Relaxed surfaces of HfTa2B6 (P6/mmm)

Miller indices refer to the conventional cell with roughly a = 3.1 Å, c = 10.1 Å. A slab's termination, or an adsorbate's site, needn't be the most stable one. Unless it was free, the lattice is the bulk crystal's, which may come from another functional.

A (10-13) slab (30 B, 5 Hf and 10 Ta atoms), relaxed in r2SCAN:
45
Lattice="3.1092 0 0 1.5546 12.8937 0 0 0 24.1665" pbc="T T F"
B 1.555 5.946 7.532
B 3.11 1.731 7.576
B 3.111 10.436 7.623
B 1.556 1.112 7.873
Hf 3.111 7.879 7.862
Ta 1.556 3.52 7.976
B 3.11 5.353 7.955
B 1.556 9.802 7.974
Ta 1.555 12.223 8.022
B 3.11 4.248 9.612
B 1.556 8.65 9.602
B 1.555 0.022 9.674
Ta 3.11 1.826 9.986
Hf 1.556 6.167 9.981
Ta 3.11 10.492 10.02
B 1.555 3.673 10.292
B 3.11 8.073 10.298
B 1.555 12.322 10.335
B 1.555 2.543 11.725
B 1.555 11.189 11.742
B 3.109 6.947 11.755
Ta 1.555 0.114 12.081
Hf 3.109 4.459 12.083
Ta 1.554 8.804 12.086
B 3.109 1.971 12.411
B 1.554 6.375 12.442
B 3.109 10.623 12.425
B 3.109 9.49 13.832
B 3.108 0.845 13.868
B 1.554 5.245 13.874
Ta 1.554 11.32 14.147
Hf 1.554 2.751 14.185
Ta 3.109 7.092 14.181
B 1.554 8.896 14.492
B 1.554 0.268 14.565
B 3.109 4.67 14.555
Ta 3.108 9.589 16.144
B 3.109 3.565 16.211
Ta 1.553 5.398 16.191
B 3.108 12.009 16.193
Hf 3.107 1.039 16.305
B 1.553 7.806 16.293
B 1.553 11.375 16.543
B 1.554 2.972 16.635
B 3.108 7.187 16.591

A (11-26) slab (54 B, 9 Hf and 18 Ta atoms), relaxed in r2SCAN:
81
Lattice="5.3853 0 0 0 13.7113 0 0 0 24.1939" pbc="T T F"
B 0.846 2.675 7.595
B 4.539 2.675 7.595
B 0.837 7.171 7.555
B 4.548 7.171 7.555
Hf 0 9.505 7.584
Ta 0 4.865 7.707
B 0.849 11.917 7.657
B 4.536 11.917 7.657
Ta 0 0.376 7.773
B 1.819 1.566 8.506
B 3.566 1.566 8.506
B 1.807 6.06 8.486
B 3.579 6.06 8.486
B 1.808 10.765 8.536
B 3.578 10.765 8.536
Hf 2.693 8.434 8.628
Ta 2.693 3.804 8.675
Ta 2.693 13.046 8.725
B 0.897 5.046 9.802
B 4.488 5.046 9.802
B 0.899 9.717 9.809
B 4.486 9.717 9.809
B 0.906 0.541 9.851
B 4.479 0.541 9.851
Ta 0 2.766 9.853
Hf 0 7.38 9.852
Ta 0 11.987 9.902
B 1.8 3.97 10.925
B 3.586 3.97 10.925
Hf 2.693 6.308 10.943
Ta 2.693 1.708 10.958
B 1.802 8.638 10.954
B 3.583 8.638 10.954
Ta 2.693 10.924 10.955
B 1.801 13.166 10.965
B 3.585 13.166 10.965
Ta 0 0.639 12.084
B 0.903 2.919 12.084
B 4.483 2.919 12.084
Hf 0 5.251 12.097
B 0.903 7.582 12.11
B 4.483 7.582 12.11
Ta 0 9.863 12.11
B 0.91 12.106 12.097
B 4.476 12.106 12.097
B 1.802 1.863 13.24
B 3.583 1.863 13.24
Ta 2.693 8.793 13.236
B 1.801 11.047 13.228
B 3.585 11.047 13.228
Ta 2.693 13.289 13.239
Hf 2.693 4.194 13.251
B 1.8 6.532 13.269
B 3.586 6.532 13.269
Hf 0 3.122 14.342
Ta 0 7.735 14.341
B 0.906 9.96 14.343
B 4.479 9.96 14.343
Ta 0 12.226 14.292
B 0.899 0.785 14.385
B 4.486 0.785 14.385
B 0.897 5.455 14.392
B 4.488 5.455 14.392
Ta 2.693 6.698 15.519
Ta 2.693 11.167 15.469
Hf 2.693 2.068 15.566
B 1.807 4.442 15.708
B 3.579 4.442 15.708
B 1.819 8.935 15.688
B 3.566 8.935 15.688
B 1.808 13.448 15.658
B 3.578 13.448 15.658
Ta 0 10.126 16.421
Ta 0 5.637 16.487
B 0.849 12.295 16.536
B 4.536 12.295 16.536
Hf 0 0.997 16.609
B 0.837 3.331 16.639
B 4.548 3.331 16.639
B 0.846 7.827 16.599
B 4.539 7.827 16.599

A (10-12) slab (60 B, 10 Hf and 20 Ta atoms), relaxed in r2SCAN:
90
Lattice="3.1092 0 0 0 22.8032 0 0 0 26.9212" pbc="T T F"
B 1.555 6.56 7.598
B 1.555 18.309 7.622
Hf 0 20.138 7.574
B 0 6.354 8.059
B 0 17.826 8.192
B 0 2.66 8.267
Ta 1.555 4.434 8.357
B 0 14.23 8.398
Ta 1.555 16.03 8.493
B 1.555 2.089 8.577
B 1.555 13.674 8.78
B 1.555 21.362 9.102
Ta 0 0.446 9.211
B 1.555 10.155 9.153
Ta 0 11.972 9.248
Hf 1.555 7.68 9.711
B 0 9.617 9.679
B 0 5.608 9.754
B 0 20.915 9.898
B 0 17.047 9.972
Hf 1.555 18.99 9.976
B 1.555 5.19 10.551
B 1.555 1.425 10.678
Ta 0 3.266 10.671
B 1.555 12.932 10.759
Ta 0 14.755 10.768
B 1.555 16.617 10.754
B 0 8.735 11.384
B 0 1.011 11.453
Ta 1.555 10.619 11.508
B 0 12.47 11.509
Ta 1.555 21.947 11.514
B 0 20.081 11.563
B 1.555 4.36 12.163
Hf 0 6.348 12.152
B 1.555 8.288 12.158
B 1.555 15.762 12.36
Hf 0 17.71 12.368
B 1.555 19.657 12.357
Ta 1.555 2.028 13.017
B 0 3.947 12.96
B 0 0.184 13.073
B 0 11.6 13.08
Ta 1.555 13.439 13.114
B 0 15.331 13.144
B 1.555 7.428 13.777
Ta 0 9.32 13.807
B 1.555 11.159 13.842
B 1.555 22.575 13.848
Ta 0 20.73 13.904
B 1.555 18.811 13.961
B 0 3.102 14.564
Hf 1.555 5.049 14.554
B 0 6.997 14.561
B 0 14.471 14.763
Hf 1.555 16.411 14.769
B 0 18.399 14.759
Ta 0 0.812 15.407
B 1.555 2.678 15.358
B 1.555 10.289 15.412
Ta 0 12.14 15.413
B 1.555 14.023 15.538
B 1.555 21.748 15.468
B 0 6.142 16.168
Ta 1.555 8.003 16.153
B 0 9.826 16.162
B 0 21.334 16.243
Ta 1.555 19.493 16.251
B 0 17.569 16.371
Hf 0 3.769 16.945
B 1.555 5.711 16.949
B 1.555 1.843 17.023
B 1.555 13.142 17.242
Hf 0 15.079 17.211
B 1.555 17.151 17.167
Ta 1.555 10.787 17.673
Ta 1.555 22.313 17.711
B 0 1.397 17.819
B 0 12.604 17.769
B 0 9.084 18.141
B 0 20.67 18.344
Ta 0 6.728 18.428
B 1.555 8.529 18.523
Ta 0 18.325 18.564
B 1.555 4.932 18.729
B 1.555 20.099 18.655
B 1.555 16.405 18.862
Hf 1.555 2.621 19.347
B 0 4.449 19.3
B 0 16.199 19.323

A (0001) slab (12 B, 2 Hf and 4 Ta atoms), relaxed in r2SCAN with the first 9 atoms held:
18
Lattice="3.1092 0 0 -1.5546 2.6926 0 0 0 33.48" pbc="T T F"
Hf 0 0 12.525
B 1.555 0.898 14.257
B 0 1.795 14.257
Ta 0 0 15.93
B 1.555 0.898 17.55
B 0 1.795 17.55
Ta 0 0 19.169
B 1.555 0.898 20.842
B 0 1.795 20.842
B 1.555 0.898 7.523
B 0 1.795 7.523
Ta 0 0 9.157
B 1.555 0.898 10.787
B 0 1.795 10.787
Hf 0 0 22.576
B 1.555 0.898 24.335
B 0 1.795 24.335
Ta 0 0 25.876
